Relaxed structures: Y2ZrIr3

Films of Y2ZrIr3 with (10-10) faces were cut to different thicknesses. Each has the bulk's composition, and bare surfaces. Indices refer to the conventional cell of the ordered crystal (P63/mmc). The in-plane lattice was held at the bulk's, and all atoms relaxed.

Y2ZrIr3 (P63/mmc), relaxed in PBEsol:
{"group": "P6_3/mmc", "cell": {"a": 5.635, "c": 8.263}, "sites": [["Ir", "6h", 0.1746, 0.3492, 0.75], ["Y", "4f", "1/3", "2/3", 0.0628], ["Zr", "2a", 0, 0, 0]]}

The (10-10) surface of Y2ZrIr3 (P63/mmc), 4.9 Å film, relaxed in r2SCAN:
12
Lattice="5.7062 0 0 0 8.2635 0 0 0 16.4082" pbc="T T F"
Y 0 0.382 6.479
Ir 2.853 2.066 6.484
Y 0 3.75 6.479
Ir 1.242 6.198 7.687
Ir 4.464 6.198 7.687
Zr 2.853 0 8.204
Zr 2.853 4.132 8.204
Ir 1.242 2.066 8.722
Ir 4.464 2.066 8.722
Y 0 4.514 9.929
Ir 2.853 6.198 9.924
Y 0 7.881 9.929

The (10-10) surface of Y2ZrIr3 (P63/mmc), 4.9 Å film, relaxed in PBEsol:
12
Lattice="5.6352 0 0 0 8.263 0 0 0 16.4082" pbc="T T F"
Y 0 0.401 6.513
Ir 2.818 2.066 6.508
Y 0 3.73 6.513
Ir 1.24 6.197 7.67
Ir 4.395 6.197 7.67
Zr 2.818 0 8.204
Zr 2.818 4.131 8.204
Ir 1.24 2.066 8.738
Ir 4.395 2.066 8.738
Y 0 4.533 9.895
Ir 2.818 6.197 9.9
Y 0 7.862 9.895

The (10-10) surface of Y2ZrIr3 (P63/mmc), 9.8 Å film, relaxed in r2SCAN:
24
Lattice="5.7062 0 0 0 8.2635 0 0 0 21.2884" pbc="T T F"
Y 0 0.415 6.498
Ir 2.853 2.066 6.491
Y 0 3.717 6.498
Ir 1.267 6.198 7.587
Ir 4.439 6.198 7.587
Zr 2.853 0.013 8.088
Zr 2.853 4.119 8.088
Ir 1.353 2.066 9.006
Ir 4.354 2.066 9.006
Y 0 4.636 9.86
Ir 2.853 6.198 9.944
Y 0 7.759 9.86
Ir 0 2.066 11.344
Y 2.853 0.504 11.428
Y 2.853 3.628 11.428
Ir 1.5 6.198 12.282
Ir 4.206 6.198 12.282
Zr 0 4.145 13.2
Zr 0 8.25 13.2
Ir 1.586 2.066 13.702
Ir 4.12 2.066 13.702
Y 2.853 4.547 14.79
Ir 0 6.198 14.797
Y 2.853 7.848 14.79

The (10-10) surface of Y2ZrIr3 (P63/mmc), 9.8 Å film, relaxed in PBEsol:
24
Lattice="5.6352 0 0 0 8.263 0 0 0 21.2884" pbc="T T F"
Ir 2.818 2.066 6.546
Y 0 0.427 6.562
Y 0 3.705 6.562
Ir 1.265 6.197 7.61
Ir 4.371 6.197 7.61
Zr 2.818 0.011 8.124
Zr 2.818 4.121 8.124
Ir 1.341 2.066 9.026
Ir 4.294 2.066 9.026
Y 0 4.645 9.865
Y 0 7.749 9.865
Ir 2.818 6.197 9.953
Ir 0 2.066 11.336
Y 2.818 0.514 11.423
Y 2.818 3.618 11.423
Ir 1.476 6.197 12.262
Ir 4.159 6.197 12.262
Zr 0 4.142 13.165
Zr 0 8.252 13.165
Ir 1.553 2.066 13.679
Ir 4.082 2.066 13.679
Y 2.818 4.558 14.726
Ir 0 6.197 14.742
Y 2.818 7.836 14.726

The (10-10) surface of Y2ZrIr3 (P63/mmc), 14.6 Å film, relaxed in r2SCAN:
36
Lattice="5.7062 0 0 0 8.2635 0 0 0 26.1685" pbc="T T F"
Y 0 0.413 6.463
Ir 2.853 2.066 6.468
Y 0 3.719 6.463
Ir 1.274 6.198 7.542
Ir 4.432 6.198 7.542
Zr 2.853 0.02 8.062
Zr 2.853 4.112 8.062
Ir 1.355 2.066 8.995
Ir 4.351 2.066 8.995
Y 0 4.635 9.81
Y 0 7.76 9.81
Ir 2.853 6.198 9.906
Ir 0 2.066 11.34
Y 2.853 0.517 11.424
Y 2.853 3.614 11.424
Ir 1.5 6.198 12.237
Ir 4.207 6.198 12.237
Zr 0 0 13.084
Zr 0 4.132 13.084
Ir 1.5 2.066 13.932
Ir 4.207 2.066 13.932
Y 2.853 4.649 14.744
Y 2.853 7.746 14.744
Ir 0 6.198 14.828
Ir 2.853 2.066 16.263
Y 0 0.503 16.358
Y 0 3.629 16.358
Ir 1.355 6.198 17.173
Ir 4.351 6.198 17.173
Zr 2.853 4.151 18.107
Zr 2.853 8.244 18.107
Ir 1.274 2.066 18.627
Ir 4.432 2.066 18.627
Y 0 4.544 19.705
Ir 2.853 6.198 19.7
Y 0 7.851 19.705

The (10-10) surface of Y2ZrIr3 (P63/mmc), 14.6 Å film, relaxed in PBEsol:
36
Lattice="5.6352 0 0 0 8.263 0 0 0 26.1685" pbc="T T F"
Y 0 0.425 6.559
Ir 2.818 2.066 6.553
Y 0 3.706 6.559
Ir 1.27 6.197 7.598
Ir 4.365 6.197 7.598
Zr 2.818 0.016 8.125
Zr 2.818 4.115 8.125
Ir 1.343 2.066 9.044
Ir 4.292 2.066 9.044
Y 0 4.644 9.849
Y 0 7.751 9.849
Ir 2.818 6.197 9.943
Y 2.818 0.525 11.445
Ir 0 2.066 11.363
Y 2.818 3.607 11.445
Ir 1.475 6.197 12.248
Ir 4.16 6.197 12.248
Zr 0 0 13.084
Zr 0 4.131 13.084
Ir 1.475 2.066 13.92
Ir 4.16 2.066 13.92
Y 2.818 4.656 14.724
Y 2.818 7.738 14.724
Ir 0 6.197 14.805
Ir 2.818 2.066 16.225
Y 0 0.512 16.32
Y 0 3.619 16.32
Ir 1.343 6.197 17.125
Ir 4.292 6.197 17.125
Zr 2.818 4.148 18.043
Zr 2.818 8.247 18.043
Ir 1.27 2.066 18.571
Ir 4.365 2.066 18.571
Y 0 4.557 19.609
Ir 2.818 6.197 19.616
Y 0 7.838 19.609
